Relaxed surfaces of Mg3TeSe2Ga2Sb2 (Imm2)

Miller indices refer to the conventional cell with roughly a = 4.3 Å, b = 21.6 Å, c = 6.1 Å. A slab's termination, or an adsorbate's site, needn't be the most stable one. Unless it was free, the lattice is the bulk crystal's, which may come from another functional.

A (010) slab (2 Ga, 3 Mg, 2 Sb, 2 Se and 1 Te atoms), relaxed in r2SCAN+rVV10 with the first 2 atoms held:
10
Lattice="4.3165 0 0 0 6.1276 0 0 0 22.9598" pbc="T T F"
Ga 2.158 2.906 11.446
Sb 0 4.418 11.447
Se 0 4.78 7.11
Mg 2.158 3.573 7.656
Sb 2.158 1.344 9.312
Ga 0 5.954 9.287
Se 2.158 1.552 13.555
Mg 0 0.073 13.659
Mg 2.158 3.472 15.226
Te 0 4.839 16.067

A (010) slab (2 Ga, 3 Mg, 2 Sb, 2 Se and 1 Te atoms), relaxed in r2SCAN+rVV10:
10
Lattice="4.3165 0 0 0 6.1276 0 0 0 23.0272" pbc="T T F"
Sb 2.158 1.352 6.828
Ga 0 0.279 7.767
Mg 2.158 3.039 9.103
Se 0 4.524 9.356
Te 2.158 1.573 11.514
Mg 0 5.971 11.514
Se 0 4.524 13.671
Mg 2.158 3.039 13.924
Ga 0 0.279 15.26
Sb 2.158 1.352 16.199

A (152) slab (10 Ga, 15 Mg, 10 Sb, 10 Se and 5 Te atoms), relaxed in r2SCAN+rVV10 with the first 10 atoms held:
50
Lattice="10.5866 0 0 3.5066 12.4978 0 0 0 23.2885" pbc="T T F"
Ga 3.429 5.084 11.526
Sb 6.064 5.092 11.511
Ga 10.482 7.542 11.502
Sb 2.53 7.551 11.488
Mg 10.569 0.013 11.603
Se 9.745 2.486 11.69
Mg 7.136 9.83 11.684
Se 9.731 9.949 11.67
Te 6.229 12.445 11.717
Mg 7.149 2.533 11.8
Sb 9.664 10.224 6.838
Sb 2.57 7.839 6.888
Te 9.942 2.533 7.092
Se 6.153 5.138 7.313
Se 6.212 12.445 7.336
Ga 10.652 7.971 7.624
Mg 0.222 0.056 7.785
Mg 7.359 2.985 7.785
Ga 7.282 10.314 7.798
Mg 3.676 5.463 7.856
Ga 3.321 8.708 9.229
Ga 6.941 6.334 9.313
Sb 9.579 6.316 9.343
Mg 3.508 1.28 9.393
Sb 5.972 8.762 9.398
Mg 10.578 11.038 9.406
Te 6.261 1.207 9.542
Mg 10.649 3.708 9.514
Se 2.664 3.751 9.514
Se 13.183 11.155 9.565
Sb 2.5 3.747 13.628
Sb 9.581 6.292 13.636
Ga 6.943 6.259 13.709
Ga 10.436 3.807 13.766
Mg 3.64 8.616 13.848
Se 6.226 8.685 13.835
Se 6.255 1.259 13.897
Mg 10.487 11.208 13.891
Te 13.236 11.192 13.885
Mg 3.646 1.214 14.049
Ga 3.697 5.344 15.262
Ga 7.311 2.926 15.395
Mg 0.371 0.452 15.578
Mg 10.922 7.738 15.559
Mg 7.199 10.26 15.595
Se 2.827 7.442 16.013
Se 2.78 0.024 16.117
Sb 6.173 5.205 16.058
Sb 9.769 2.885 16.154
Te 9.796 10.093 16.327

A (100) slab (10 Ga, 15 Mg, 10 Sb, 10 Se and 5 Te atoms), relaxed in r2SCAN+rVV10:
50
Lattice="6.1276 0 0 0 21.6501 0 0 0 22.953" pbc="T T F"
Sb 4.248 6.374 6.859
Te 4.72 10.825 6.856
Sb 4.248 15.276 6.859
Se 4.698 2.226 7.123
Se 4.698 19.424 7.123
Mg 5.824 0 7.558
Ga 5.669 4.394 7.689
Mg 5.887 8.488 7.652
Mg 5.887 13.162 7.652
Ga 5.669 17.256 7.689
Mg 3.181 10.825 9.128
Ga 3.084 6.509 9.24
Ga 3.084 15.141 9.24
Te 1.789 0 9.272
Mg 3.349 2.275 9.305
Se 1.723 8.644 9.307
Se 1.723 13.006 9.307
Mg 3.349 19.375 9.305
Sb 1.519 4.376 9.368
Sb 1.519 17.275 9.368
Mg 0.119 0 11.477
Se 4.786 2.167 11.477
Ga 6.06 4.371 11.477
Sb 4.523 6.504 11.477
Mg 0.311 8.589 11.477
Te 4.752 10.825 11.477
Mg 0.311 13.061 11.477
Sb 4.523 15.146 11.477
Ga 6.06 17.28 11.477
Se 4.786 19.484 11.477
Mg 3.349 2.275 13.648
Sb 1.519 4.376 13.585
Se 1.723 8.644 13.646
Se 1.723 13.006 13.646
Sb 1.519 17.275 13.585
Mg 3.349 19.375 13.648
Te 1.789 0 13.681
Ga 3.084 6.509 13.713
Ga 3.084 15.141 13.713
Mg 3.181 10.825 13.825
Ga 5.669 4.394 15.264
Mg 5.887 8.488 15.301
Mg 5.887 13.162 15.301
Ga 5.669 17.256 15.264
Mg 5.824 0 15.395
Se 4.698 2.226 15.83
Se 4.698 19.424 15.83
Sb 4.248 6.374 16.094
Te 4.72 10.825 16.097
Sb 4.248 15.276 16.094

A (031) slab (12 Ga, 18 Mg, 12 Sb, 12 Se and 6 Te atoms), relaxed in r2SCAN+rVV10 with the first 24 atoms held:
60
Lattice="8.633 0 0 2.1583 14.2008 0 0 0 28.3329" pbc="T T F"
Ga 2.158 6.814 11.831
Ga 6.475 6.814 11.831
Sb 2.158 4.195 12.019
Sb 6.475 4.195 12.019
Sb 4.317 7.793 12.983
Sb 8.633 7.793 12.983
Mg 4.317 10.586 13.072
Mg 8.633 10.586 13.072
Mg 2.158 14.181 13.781
Mg 6.475 14.181 13.781
Se 2.158 11.594 14.11
Se 6.475 11.594 14.11
Mg 2.158 3.83 14.789
Mg 6.475 3.83 14.789
Te 2.158 1.076 15.071
Te 6.475 1.076 15.071
Ga 4.317 7.183 15.537
Ga 8.633 7.183 15.537
Se 4.317 4.69 15.952
Se 8.633 4.69 15.952
Ga 2.158 10.78 16.502
Ga 6.475 10.78 16.502
Sb 2.158 8.161 16.69
Sb 6.475 8.161 16.69
Sb 5.815 0.121 7.146
Sb 3.106 1.209 7.287
Ga 6.702 2.44 7.71
Sb 9.022 3.478 8.16
Sb 4.384 3.53 8.281
Mg 8.398 6.004 8.987
Mg 4.007 6.123 9.07
Se 6.258 7.429 9.279
Se 1.908 7.519 9.301
Mg 2.255 0.267 9.845
Mg 6.421 0.051 9.922
Mg 2.145 9.941 9.927
Mg 6.391 9.878 9.879
Te 4.294 11.501 10.308
Te 8.568 11.381 10.359
Ga 8.637 3.207 10.775
Ga 4.334 3.18 10.902
Se 8.645 0.701 11.189
Se 4.342 0.729 11.332
Sb 4.327 11.828 17.632
Sb 8.623 11.824 17.626
Mg 2.163 0.528 17.871
Mg 6.459 0.505 17.855
Mg 8.622 3.944 18.39
Mg 4.344 3.743 18.572
Se 4.322 1.246 18.893
Se 8.614 1.412 18.854
Ga 3.407 10.199 19.431
Ga 9.553 10.219 19.438
Mg 6.495 7.54 19.509
Mg 2.127 7.305 19.706
Te 6.511 4.808 19.91
Te 2.126 4.62 19.969
Se 4.314 8.404 20.608
Se 8.625 8.458 20.648
Ga 8.538 2.894 21.31
